Relaxed point defects in Ca2PbZrSi2O10 (P-1)

Each is one defect in a periodic cell, named by the atoms that it adds and removes. Nearby atoms may have rearranged, and its site needn't be the most stable one. Unless it was free, the lattice is the bulk crystal's, which may come from another functional.

One O vacancy (Ca10O49Pb5Si10Zr5), relaxed in r2SCAN:
79
Lattice="7.3489 2.2767 -6.8602 2.4848 10.6773 -0.0202 10.5237 13.7531 6.8351" pbc="T T T"
O 9.408 11.414 -6.175
O 7.994 6.268 -5.934
Si 6.574 6.013 -5.173
O 7.988 9.12 -5.173
Si 10.668 11.274 -5.154
O 11.926 14.491 -5.097
Ca 5.671 2.396 -4.847
Ca 9.692 7.639 -4.754
O 6.534 4.572 -4.426
O 10.738 9.786 -4.433
O 6.251 7.082 -3.936
O 10.293 12.279 -3.928
Pb 6.946 9.176 -3.433
Pb 10.909 14.456 -3.179
O 13.326 11.209 -2.963
O 7.614 11.276 -2.988
O 11.776 16.716 -3.013
O 4.831 3.149 -2.502
O 13.073 13.749 -2.523
O 8.809 8.524 -2.432
Ca 5.749 5.39 -2.252
Ca 9.886 10.652 -2.201
Ca 13.912 15.988 -2.146
Si 8.892 7.024 -1.755
Si 13.028 12.31 -1.767
Si 7.319 12.354 -1.782
O 5.915 9.179 -1.679
O 14.057 19.86 -1.715
O 15.637 14.577 -1.61
O 7.446 6.663 -1.063
O 11.555 12.135 -1.052
O 5.931 12.079 -0.98
O 15.596 17.417 -1.007
O 8.684 12.295 -0.873
O 4.52 6.847 -0.793
O 12.626 17.556 -0.739
O 16.753 22.805 -0.749
Zr 6.117 8.011 -0.008
Zr 14.224 18.718 -0.022
Zr 18.315 24.018 -0.017
Zr 2.026 2.6 0.106
Zr 10.232 13.236 0.124
O 11.763 14.528 0.71
O 15.797 19.936 0.685
O 3.633 3.822 0.773
O 7.685 9.182 0.766
O 8.861 14.625 0.904
O 4.759 9.274 0.985
O 14.485 14.648 0.997
O 12.883 20.002 1.008
O 6.283 6.817 1.634
O 14.374 17.526 1.642
O 10.347 12.147 1.679
Si 7.436 14.39 1.692
Si 13.056 14.409 1.723
Si 11.451 19.752 1.747
Ca 6.322 10.77 2.118
Ca 10.493 16.107 2.078
Ca 14.57 21.4 2.096
O 7.495 12.914 2.432
O 11.487 18.295 2.517
O 15.554 23.618 2.451
O 7.136 15.434 2.93
O 12.684 15.458 2.938
O 8.621 10.151 2.974
Pb 7.758 17.542 3.393
Pb 13.397 17.553 3.425
Pb 9.289 12.188 3.489
O 14.089 19.684 3.846
O 10.007 14.279 3.867
O 9.652 16.804 4.322
O 13.692 22.194 4.323
Ca 14.743 24.384 4.719
Ca 10.671 18.943 4.827
Si 9.674 15.346 5.096
Si 13.738 20.724 5.083
O 12.426 17.552 5.199
O 12.31 20.465 5.808
O 10.972 15.215 6.072
